Relaxed structures from a DFT study of an extra C atom in amorphous TiSi

They can include metastable forms, forms that only their symmetry keeps from distorting, and reference structures, such as a clean host or a free molecule. Many lattices were held, and may come from another functional. Learned potentials proposed many of the starting structures, and made any amorphous part.

A cell of the glass after its guest was taken out (54 Si and 54 Ti atoms), relaxed in r2SCAN:
108
Lattice="11.7049 -0.2435 0.2942 -0.2384 11.8014 0.0396 0.2898 0.0409 11.7197" pbc="T T T"
Ti 4.783 1.002 0.222
Ti 4.212 3.987 0.45
Si 8.792 2.533 0.544
Ti 10.299 4.695 0.718
Si 11.434 2.417 0.862
Si 5.299 6.327 0.853
Si 3.183 10.686 0.941
Ti 10.003 0.315 1.079
Si 0.587 6.27 1.073
Ti 10.182 7.65 1.198
Ti 7.239 4.805 1.419
Si 2.937 6.003 1.397
Si 5.629 10.453 1.435
Ti 1.481 0.323 1.472
Ti 4.109 8.393 1.55
Ti 1.323 8.744 1.752
Si 5.842 2.549 2.022
Si 3.38 2.136 2.118
Si 10.865 10.027 2.08
Ti 7.465 0.513 2.194
Ti 1.359 3.75 2.215
Si 6.776 7.648 2.232
Ti 8.303 9.735 2.389
Ti 9.444 2.8 2.976
Ti 4.844 0.387 3.187
Ti 8.785 6.292 3.319
Si 11.548 1.288 3.405
Si 10.946 4.891 3.368
Ti 5.013 6.245 3.398
Si 2.836 10.278 3.406
Si 11.304 7.288 3.539
Ti 1.648 6.07 3.619
Si 0.508 10.93 3.682
Si 9.532 -0.086 3.763
Ti 5.498 9.286 3.778
Ti 4.472 3.45 3.994
Si 6.94 4.552 3.996
Si 3.28 7.992 4.017
Ti 2.266 1.225 4.285
Si 6.785 1.951 4.255
Si 7.772 8.337 4.442
Ti 10.173 9.268 4.566
Si 6.673 11.293 4.795
Si 2.176 3.931 4.994
Ti 1.165 8.806 5.033
Si 9.131 4.366 5.138
Ti 11.445 3.142 5.222
Si 4.734 1.451 5.672
Ti 8.972 1.704 5.709
Si 5.112 5.156 5.661
Ti 4.103 10.585 5.74
Si 4.933 7.627 5.781
Ti 11.262 0.036 5.902
Ti 7.463 6.243 5.925
Ti 10.812 6.375 5.865
Ti 2.805 6.264 6.014
Ti 6.669 3.323 6.334
Si 8.742 10.653 6.401
Si 1.514 2.023 6.53
Si 9.03 8.185 6.598
Ti 6.628 9.162 6.626
Si 1.547 10.864 6.553
Ti 6.911 0.456 7.235
Ti 3.623 3.606 7.247
Si 1.051 7.651 7.345
Ti 0.831 4.605 7.384
Si 10.958 2.12 7.463
Ti 9.8 4.382 7.557
Ti 3.513 0.623 7.774
Ti 5.22 6.124 7.919
Ti 3.477 8.506 8.122
Ti 10.746 9.424 8.138
Si 9.58 0.221 8.168
Si 8.362 2.412 8.198
Si 7.41 4.879 8.172
Si 5.111 10.413 8.153
Ti 0.525 0.291 8.418
Si 10.74 6.627 8.504
Si 2.642 6.047 8.604
Ti 8.274 7.159 8.734
Si 1.622 2.465 8.928
Si 1.451 9.837 8.896
Ti 6.027 2.965 9.107
Si 5.928 8.146 9.24
Ti 7.765 10.062 9.154
Si 5.579 0.457 9.513
Si 4.239 4.669 9.711
Si 3.816 2.261 9.809
Si 11.103 4.853 9.931
Ti 10.74 2.295 10.058
Ti 0.773 7.366 10.149
Ti 8.667 4.033 10.246
Ti 8.045 0.997 10.334
Si 9.98 11.249 10.335
Ti 6.51 5.59 10.441
Ti 2.654 11.678 10.397
Si 9.671 8.591 10.513
Ti 1.706 4.513 10.668
Ti 3.947 6.985 10.704
Ti 5.049 10.024 10.777
Si 0.584 0.784 10.885
Si 2.628 9.104 10.954
Ti 0.11 10.053 11.064
Si 8.917 6.314 11.317
Si 6.763 3 11.485
Ti 7.172 8.274 11.513
Si 2.538 2.311 11.774
Si 7.883 10.707 11.764
